Relaxed surfaces of FeAl3Si2 (Pbcn)

Miller indices refer to the conventional cell with roughly a = 6.0 Å, b = 6.0 Å, c = 9.4 Å. A slab's termination, or an adsorbate's site, needn't be the most stable one. Unless it was free, the lattice is the bulk crystal's, which may come from another functional.

A (110) slab (24 Al, 8 Fe and 16 Si atoms), relaxed in RPBE with the first 22 atoms held:
48
Lattice="8.6229 0 0 0 9.5491 0 0 0 21.6444" pbc="T T F"
Al 2.192 6.065 9.06
Al 6.503 8.258 9.06
Al 3.32 1.291 10.187
Si 0.706 1.484 10.178
Si 5.017 3.29 10.178
Al 7.631 3.484 10.187
Al 5.31 6.065 10.254
Si 7.924 6.259 10.263
Si 3.613 8.065 10.263
Al 0.998 8.258 10.254
Al 6.438 1.291 11.381
Al 2.126 3.484 11.381
Si 2.202 6.259 11.674
Si 6.514 8.065 11.674
Fe 4.259 2.387 12.319
Fe 8.57 2.387 12.319
Al 0.004 0 12.376
Al 4.316 0 12.376
Al 0.004 4.775 12.376
Al 4.316 4.775 12.376
Fe 0.062 7.162 12.433
Fe 4.373 7.162 12.433
Al 2.138 1.414 7.239
Al 6.45 3.361 7.239
Si 6.447 6.349 7.482
Si 2.136 7.975 7.482
Al 8.566 0.018 7.837
Al 0.022 4.804 7.812
Al 4.255 4.757 7.837
Al 4.333 9.52 7.812
Fe 4.259 2.36 8.143
Fe 8.571 2.414 8.143
Fe 4.348 7.144 8.238
Fe 0.036 7.18 8.238
Si 6.416 1.413 8.772
Si 2.105 3.361 8.772
Si 2.108 1.561 13.103
Si 6.42 3.214 13.103
Al 6.515 6.147 13.381
Al 2.203 8.177 13.381
Al 7.718 1.356 14.593
Si 5.08 1.528 14.594
Si 0.768 3.246 14.594
Al 3.407 3.419 14.593
Al 0.962 6.052 14.613
Al 5.273 8.272 14.613
Si 3.654 6.199 14.674
Si 7.966 8.125 14.674

A (110) slab (24 Al, 8 Fe and 16 Si atoms), relaxed in RPBE with the first 24 atoms held:
48
Lattice="8.6229 0 0 0 9.5491 0 0 0 21.6444" pbc="T T F"
Si 3.654 6.199 5.721
Si 7.966 8.125 5.721
Al 7.718 1.356 5.801
Si 5.08 1.528 5.8
Si 0.768 3.246 5.8
Al 3.407 3.419 5.801
Al 0.962 6.052 5.781
Al 5.273 8.272 5.781
Al 6.515 6.147 7.014
Al 2.203 8.177 7.014
Si 2.108 1.561 7.291
Si 6.42 3.214 7.291
Al 0.004 0 8.018
Al 4.316 0 8.018
Al 0.004 4.775 8.018
Al 4.316 4.775 8.018
Fe 0.062 7.162 7.961
Fe 4.373 7.162 7.961
Fe 4.259 2.387 8.075
Fe 8.57 2.387 8.075
Si 2.202 6.259 8.72
Si 6.514 8.065 8.72
Al 6.438 1.291 9.013
Al 2.126 3.484 9.013
Si 7.914 6.368 10.112
Si 3.603 7.956 10.112
Si 0.691 1.551 10.249
Si 5.002 3.224 10.249
Al 5.334 5.991 10.186
Al 1.023 8.333 10.186
Al 3.291 1.232 10.266
Al 7.602 3.542 10.266
Al 2.152 5.962 11.338
Al 6.464 8.362 11.338
Si 6.398 1.427 11.644
Si 2.087 3.348 11.644
Fe 4.335 7.12 12.157
Fe 0.024 7.204 12.157
Fe 4.235 2.336 12.286
Fe 8.546 2.439 12.286
Al 8.569 0.038 12.599
Al 4.257 4.736 12.599
Al 8.604 4.821 12.65
Al 4.292 9.503 12.65
Si 6.444 6.409 12.895
Si 2.132 7.915 12.895
Al 2.119 1.458 13.237
Al 6.431 3.316 13.237

A (110) slab with N added as an adsorbate (24 Al, 8 Fe, 1 N and 16 Si atoms), relaxed in RPBE with the first 24 atoms held:
49
Lattice="8.6229 0 0 0 9.5491 0 0 0 21.6444" pbc="T T F"
Al 2.138 1.414 5.989
Al 6.45 3.361 5.989
Si 6.447 6.349 6.232
Si 2.136 7.975 6.232
Al 8.566 0.018 6.587
Al 0.022 4.804 6.562
Al 4.255 4.757 6.587
Al 4.333 9.52 6.562
Fe 4.259 2.36 6.893
Fe 8.571 2.414 6.893
Fe 4.348 7.144 6.988
Fe 0.036 7.18 6.988
Si 6.416 1.413 7.522
Si 2.105 3.361 7.522
Al 2.192 6.065 7.81
Al 6.503 8.258 7.81
Al 3.32 1.291 8.937
Si 0.706 1.484 8.928
Si 5.017 3.29 8.928
Al 7.631 3.484 8.937
Al 5.31 6.065 9.004
Si 7.924 6.259 9.013
Si 3.613 8.065 9.013
Al 0.998 8.258 9.004
Al 6.457 1.219 10.01
Al 2.135 3.579 10.183
Si 6.515 8.026 10.372
Si 2.222 6.222 10.483
Fe 4.281 2.346 11.07
Fe 8.576 2.342 11.053
Al 4.408 0.006 11.207
Fe 0.084 7.183 11.165
Fe 4.361 7.199 11.176
Al 8.54 9.527 11.232
Al 8.315 4.748 11.314
Al 4.616 4.777 11.343
Si 2.111 1.534 11.774
Si 6.432 2.915 11.866
Al 2.202 8.242 12.042
N 6.472 4.645 12.133
Al 6.545 6.485 12.322
Si 0.786 3.208 13.296
Al 3.373 3.372 13.304
Al 1.024 6.058 13.269
Si 5.055 1.48 13.433
Si 3.602 6.215 13.378
Al 7.766 1.314 13.468
Si 8.074 8.156 13.533
Al 5.103 8.325 13.514

A (110) slab with N added as an adsorbate (24 Al, 8 Fe, 1 N and 16 Si atoms), relaxed in RPBE with the first 24 atoms held:
49
Lattice="8.6229 0 0 0 9.5491 0 0 0 21.6444" pbc="T T F"
Al 2.138 1.414 5.989
Al 6.45 3.361 5.989
Si 6.447 6.349 6.232
Si 2.136 7.975 6.232
Al 8.566 0.018 6.587
Al 0.022 4.804 6.562
Al 4.255 4.757 6.587
Al 4.333 9.52 6.562
Fe 4.259 2.36 6.893
Fe 8.571 2.414 6.893
Fe 4.348 7.144 6.988
Fe 0.036 7.18 6.988
Si 6.416 1.413 7.522
Si 2.105 3.361 7.522
Al 2.192 6.065 7.81
Al 6.503 8.258 7.81
Al 3.32 1.291 8.937
Si 0.706 1.484 8.928
Si 5.017 3.29 8.928
Al 7.631 3.484 8.937
Al 5.31 6.065 9.004
Si 7.924 6.259 9.013
Si 3.613 8.065 9.013
Al 0.998 8.258 9.004
Al 6.414 1.314 10.084
Al 2.113 3.534 10.135
Si 2.222 6.257 10.437
Si 6.506 7.971 10.471
Al 8.563 0.045 11.018
Fe 4.274 2.37 11.076
Fe 8.568 2.408 11.056
Al 4.421 0.001 11.223
Al 8.453 4.771 11.162
Fe 4.359 7.168 11.22
Al 4.32 4.778 11.266
Fe 0.095 7.184 11.273
Si 2.112 1.545 11.797
Si 6.403 3.179 11.88
Al 2.201 8.272 12.053
Al 6.489 6.224 12.41
Al 1.247 5.809 13.09
Si 8.041 8.31 13.22
Al 7.736 1.385 13.327
Si 0.815 3.19 13.307
Si 5.111 1.48 13.401
Al 3.435 3.322 13.377
Si 3.666 6.059 13.532
Al 5.003 8.242 13.549
N 6.678 7.484 13.867

A (110) slab (24 Al, 8 Fe and 16 Si atoms), relaxed in RPBE with the first 24 atoms held:
48
Lattice="8.6229 0 0 0 9.5491 0 0 0 21.6444" pbc="T T F"
Al 2.138 1.414 5.989
Al 6.45 3.361 5.989
Si 6.447 6.349 6.232
Si 2.136 7.975 6.232
Al 8.566 0.018 6.587
Al 0.022 4.804 6.562
Al 4.255 4.757 6.587
Al 4.333 9.52 6.562
Fe 4.259 2.36 6.893
Fe 8.571 2.414 6.893
Fe 4.348 7.144 6.988
Fe 0.036 7.18 6.988
Si 6.416 1.413 7.522
Si 2.105 3.361 7.522
Al 2.192 6.065 7.81
Al 6.503 8.258 7.81
Al 3.32 1.291 8.937
Si 0.706 1.484 8.928
Si 5.017 3.29 8.928
Al 7.631 3.484 8.937
Al 5.31 6.065 9.004
Si 7.924 6.259 9.013
Si 3.613 8.065 9.013
Al 0.998 8.258 9.004
Al 6.451 1.277 10.105
Al 2.139 3.497 10.105
Si 2.202 6.252 10.407
Si 6.514 8.071 10.407
Fe 4.273 2.383 11.072
Fe 8.584 2.391 11.071
Al 4.378 0.011 11.235
Al 0.066 4.763 11.237
Fe 0.064 7.162 11.171
Fe 4.375 7.161 11.171
Al 4.264 4.781 11.252
Al 8.575 9.542 11.251
Si 2.114 1.554 11.815
Si 6.426 3.22 11.814
Al 6.523 6.14 12.075
Al 2.212 8.184 12.073
Al 7.711 1.403 13.395
Si 5.102 1.526 13.373
Si 0.791 3.246 13.372
Al 3.399 3.37 13.395
Al 0.96 6.114 13.419
Al 5.271 8.211 13.419
Si 3.633 6.218 13.467
Si 7.944 8.107 13.467
